Relaxed structures from a DFT study of Rh on Ni's site in NiSi (Pnma)

They can include metastable forms and reference structures, such as a clean host or a free molecule. Learned potentials proposed many of the starting structures, and made any amorphous part.

A periodic cell (Ni47RhSi48), relaxed in PBEsol:
96
Lattice="0 0 -11.022 0 -10.0772 -5.511 -10.1986 0 -5.511" pbc="T T T"
Ni -10.147 -9.237 -21.016
Si -9.289 -9.238 -18.812
Si -9.293 -5.882 -18.814
Ni -7.698 -7.56 -18.258
Ni -5.142 -7.559 -17.571
Si -6.742 -9.229 -17.005
Si -6.737 -5.881 -17.014
Si -8.562 -7.561 -16.058
Si -3.451 -7.559 -16.061
Si -8.562 -4.208 -16.063
Si -8.561 -0.836 -16.062
Ni -10.148 -9.239 -15.506
Ni -5.046 -9.223 -15.509
Ni -10.148 -5.883 -15.505
Ni -5.045 -5.891 -15.508
Ni -10.139 -2.521 -15.506
Ni -7.602 -9.235 -14.809
Ni -2.491 -9.235 -14.813
Ni -7.603 -5.884 -14.811
Ni -2.495 -5.882 -14.814
Ni -7.628 -2.523 -14.813
Si -6.01 -7.559 -14.256
Si -0.905 -7.558 -14.262
Si -6.02 -4.241 -14.22
Si -6.021 -0.803 -14.22
Si -9.293 -9.238 -13.303
Si -4.179 -9.226 -13.316
Si -9.289 -5.882 -13.3
Si -4.181 -5.878 -13.301
Si -9.285 -2.522 -13.296
Si -4.174 -2.521 -13.248
Ni -7.698 -7.56 -12.747
Ni -2.592 -7.555 -12.75
Ni -7.703 -4.21 -12.732
Ni -2.594 -4.203 -12.737
Ni -7.703 -0.833 -12.733
Ni -2.594 -0.839 -12.738
Ni -5.142 -7.561 -12.06
Ni -0.047 -7.559 -12.059
Ni -0.05 -4.202 -12.058
Ni -5.146 -4.219 -12.033
Ni -5.146 -0.824 -12.033
Si -6.738 -9.239 -11.504
Si -1.629 -9.239 -11.514
Si -6.741 -5.892 -11.493
Si -1.634 -5.88 -11.501
Si -6.731 -2.521 -11.509
Si -1.631 -2.521 -11.5
Si -3.452 -7.562 -10.55
Si -8.562 -7.559 -10.546
Si -8.563 -4.201 -10.537
Si -3.457 -4.204 -10.532
Si -8.563 -0.842 -10.537
Si -3.457 -0.838 -10.533
Ni -5.046 -9.231 -9.996
Ni -10.148 -5.88 -9.994
Ni -5.046 -5.897 -9.998
Ni -10.153 -2.521 -9.993
Ni -5.05 -2.521 -9.994
Ni -7.603 -9.236 -9.3
Ni -2.495 -9.238 -9.303
Ni -7.602 -5.886 -9.297
Ni -2.491 -5.886 -9.301
Ni -7.597 -2.521 -9.301
Ni -2.499 -2.521 -9.299
Si -0.905 -7.563 -8.75
Si -6.007 -4.209 -8.761
Si -0.902 -4.2 -8.754
Si -6.007 -0.833 -8.76
Si -0.901 -0.843 -8.754
Si -6.01 -7.561 -8.744
Si -4.181 -9.242 -7.791
Si -4.179 -5.894 -7.805
Si -9.286 -2.521 -7.79
Si -4.191 -2.521 -7.786
Ni -2.589 -4.202 -7.25
Ni -7.702 -0.827 -7.25
Ni -2.589 -0.841 -7.251
Ni -2.591 -7.565 -7.239
Ni -7.702 -4.216 -7.25
Ni -5.142 -4.236 -6.582
Ni -5.143 -0.807 -6.582
Ni -0.047 -7.561 -6.547
Ni -0.042 -4.201 -6.548
Ni -0.042 -0.841 -6.548
Si -1.634 -9.24 -5.991
Si -1.628 -5.881 -6.002
Si -6.771 -2.522 -6.044
Si -1.628 -2.521 -6.004
Si -3.432 -4.22 -5.06
Si -3.432 -0.823 -5.061
Rh -5.061 -2.521 -4.478
Ni -2.474 -2.521 -3.785
Si -0.911 -4.202 -3.236
Si -0.91 -0.841 -3.236
Ni -0.049 -0.841 -1.036
